Relaxed surfaces of K2La4O4Te3 (I4/mmm)

Miller indices refer to the conventional cell with roughly a = 4.2 Å, c = 36.4 Å. A slab's termination, or an adsorbate's site, needn't be the most stable one. Unless it was free, the lattice is the bulk crystal's, which may come from another functional.

A (001) slab (2 K, 4 La, 4 O and 3 Te atoms), relaxed in r2SCAN:
13
Lattice="4.2078 0 0 0 4.2078 0 0 0 31.8162" pbc="T T F"
K 0 0 7.816
Te 2.104 2.104 9.426
La 0 0 11.501
O 2.104 0 12.661
O 0 2.104 12.661
La 2.104 2.104 13.82
Te 0 0 15.908
La 2.104 2.104 17.996
O 2.104 0 19.156
O 0 2.104 19.156
La 0 0 20.315
Te 2.104 2.104 22.39
K 0 0 24

A (114) slab (8 K, 16 La, 16 O and 12 Te atoms), relaxed in r2SCAN with the first 22 atoms held:
52
Lattice="5.9507 0 0 2.9753 19.3279 0 0 0 27.083" pbc="T T F"
La 5.951 15.512 11.484
O 1.488 1.712 11.709
O 4.463 1.712 11.709
K 2.975 6.779 11.785
Te 2.975 17.496 12.126
K 5.951 8.885 12.467
O 4.463 13.952 12.543
O 7.438 13.952 12.543
La 2.975 0.152 12.768
Te 2.975 10.415 12.962
La 5.951 2.357 13.482
La 5.951 12.391 13.601
Te 2.975 4.332 14.121
La 2.975 14.596 14.315
O 1.488 0.796 14.54
O 4.463 0.796 14.54
K 5.951 5.863 14.616
Te 5.951 16.58 14.957
K 2.975 7.968 15.298
O 4.463 13.036 15.374
O 7.438 13.036 15.374
La 2.975 18.564 15.599
K 5.951 8.384 7.702
Te 2.975 6.425 8.071
La 5.951 4.384 8.33
O 1.354 2.848 9.043
O 4.596 2.848 9.043
La 2.975 16.433 9.103
Te 5.951 18.414 9.276
K 2.975 9.698 9.509
Te 5.951 11.283 9.827
O 4.336 14.964 9.874
O 7.566 14.964 9.874
La 5.951 1.161 9.953
La 2.975 3.27 10.637
La 2.975 13.301 10.802
Te 5.951 5.4 11.313
Te 5.951 9.347 15.77
La 2.975 1.447 16.281
La 2.975 11.478 16.446
La 5.951 13.587 17.13
O 4.59 19.111 17.209
O 7.311 19.111 17.209
Te 5.951 3.465 17.256
K 2.975 5.05 17.574
Te 2.975 15.662 17.807
O 4.596 11.9 18.04
O 7.305 11.9 18.04
La 5.951 17.642 17.98
La 5.951 10.364 18.753
Te 2.975 8.323 19.012
K 5.951 6.363 19.381

A (105) slab (12 K, 24 La, 24 O and 18 Te atoms), relaxed in r2SCAN with the first 36 atoms held:
78
Lattice="8.4155 0 0 -2.1039 21.1852 0 0 0 26.5971" pbc="T T F"
K 2.104 9.986 11.109
K 6.312 9.986 11.109
O 0 1.771 11.257
O 4.208 1.771 11.257
Te 2.104 19.096 11.472
Te 6.312 19.096 11.472
O 2.104 15.236 11.688
O 6.312 15.236 11.688
K 0 7.021 11.836
K 4.208 7.021 11.836
La 0 16.241 12.263
La 4.208 16.241 12.263
Te 2.104 4.579 12.863
Te 6.312 4.579 12.863
La 2.104 13.185 12.939
La 6.312 13.185 12.939
O 2.104 0.726 13.083
O 6.312 0.726 13.083
O 0 14.191 13.514
O 4.208 14.191 13.514
La 0 1.732 13.659
La 4.208 1.732 13.659
Te 0 10.338 13.734
Te 4.208 10.338 13.734
La 0 19.861 14.334
La 4.208 19.861 14.334
K 2.104 7.897 14.761
K 6.312 7.897 14.761
O 2.104 20.867 14.909
O 6.312 20.867 14.909
Te 2.104 17.007 15.125
Te 6.312 17.007 15.125
O 2.104 13.146 15.34
O 6.312 13.146 15.34
K 0 4.931 15.488
K 4.208 4.931 15.488
K 0.003 8.891 7.818
K 4.205 8.861 7.798
Te 6.312 20.805 8.039
O 6.312 17.031 8.184
O 2.104 17.256 8.217
La -0.099 18.084 8.698
La 4.307 18.084 8.698
Te 2.101 6.752 9.227
Te 6.315 6.762 9.229
La 6.312 15.016 9.395
La 2.104 15.145 9.375
O 2.114 2.886 9.632
O 6.302 2.888 9.632
Te 0.02 12.465 9.837
Te 4.187 12.468 9.847
O -0.008 16.135 9.894
O 4.216 16.135 9.894
La 0 3.828 10
La 4.207 3.843 10.107
La 2.053 0.831 10.66
La 6.363 0.832 10.66
La 0.051 14.086 15.937
La 4.157 14.085 15.938
La 6.312 11.074 16.49
La 2.103 11.089 16.597
O 0.008 19.968 16.703
O 4.2 19.968 16.703
Te 6.332 2.449 16.75
Te 2.084 2.452 16.76
O -0.01 12.031 16.965
O 4.218 12.029 16.965
La 6.312 20.957 17.222
La 2.103 21.086 17.202
Te 0.003 8.165 17.371
Te 4.205 8.155 17.368
La 0.099 18.018 17.899
La 4.109 18.018 17.899
O 6.312 18.847 18.381
O 2.104 19.071 18.414
Te 2.104 15.297 18.558
K 2.101 6.026 18.779
K 6.314 6.056 18.799

A (103) slab (6 K, 12 La, 12 O and 9 Te atoms), relaxed in r2SCAN with the first 13 atoms held:
39
Lattice="4.2078 0 0 -2.1039 19.442 0 0 0 26.4583" pbc="T T F"
La 2.104 9.814 11.8
K 0 3.552 11.875
La 0 16.633 11.916
O 0 10.91 12.176
O 2.104 17.729 12.292
Te 0 7.167 13.116
Te 2.104 13.978 13.229
Te 2.104 1.347 13.343
O 2.104 10.227 14.166
O 0 17.046 14.282
La 0 11.323 14.542
K 2.104 4.962 14.583
La 2.104 18.142 14.658
K 0 4.647 7.564
La 2.104 10.973 8.068
La 0 17.747 8.244
O 0 11.924 8.292
O 2.104 18.691 8.396
Te 0 8.439 8.744
Te 2.104 2.786 9.313
Te 2.104 15.286 9.28
O 2.104 11.564 10.224
O 0 18.442 10.349
K 2.104 6.349 10.413
La 0 12.721 10.516
La 0 0.138 10.622
La 2.104 8.376 15.836
La 0 15.236 15.943
K 0 2.165 16.045
O 0 9.514 16.109
O 2.104 16.392 16.234
Te 0 5.728 17.145
Te 2.104 12.67 17.179
Te 2.104 0.075 17.714
O 2.104 9.265 18.063
La 0 10.209 18.214
O 0 16.032 18.166
La 2.104 16.983 18.39
K 2.104 3.867 18.895

A (107) slab (8 K, 16 La, 16 O and 12 Te atoms), relaxed in r2SCAN with the first 20 atoms held:
52
Lattice="4.2078 0 0 -2.1039 23.5594 0 0 0 28.5213" pbc="T T F"
Te 0 14.15 12
La 2.104 11.214 12.344
O 2.104 1.3 12.49
La 0 8.09 12.537
Te 2.104 5.147 12.876
La 0 2.205 13.215
O 2.104 8.994 13.261
La 0 22.64 13.408
Te 2.104 19.704 13.752
O 2.104 23.545 14.133
K 0 17.133 14.389
K 2.104 14.091 14.648
O 0 7.679 14.904
Te 0 11.52 15.284
La 2.104 8.584 15.628
La 0 5.46 15.822
O 0 22.229 15.775
Te 2.104 2.517 16.16
O 2.104 6.364 16.546
La 2.104 23.134 16.499
K 2.104 17.633 6.269
K 0 21.878 7.302
O 0 12.728 8.468
Te 0 16.64 8.547
La 2.104 13.635 9.103
O 2.104 3.922 9.339
La 0 10.533 9.334
Te 2.104 7.731 9.598
O 2.104 11.478 9.949
Te 2.104 22.615 9.895
La 0 4.852 9.983
La 2.104 1.782 10.194
K 0 19.881 10.699
O 0 2.645 10.862
K 2.104 16.747 11.191
O 0 10.305 11.61
La 0 19.984 16.632
Te 2.104 17.041 17.052
O 2.104 20.889 17.322
K 0 14.149 17.886
O 0 5.014 18.15
La 2.104 5.974 18.841
Te 0 8.607 18.765
O 0 19.71 18.993
La 0 2.882 19.095
Te 0 23.459 19.356
La 2.104 20.634 19.639
O 2.104 3.776 19.7
La 0 17.529 19.925
K 2.104 11.012 20.015
O 2.104 18.488 20.499
Te 2.104 14.584 20.577
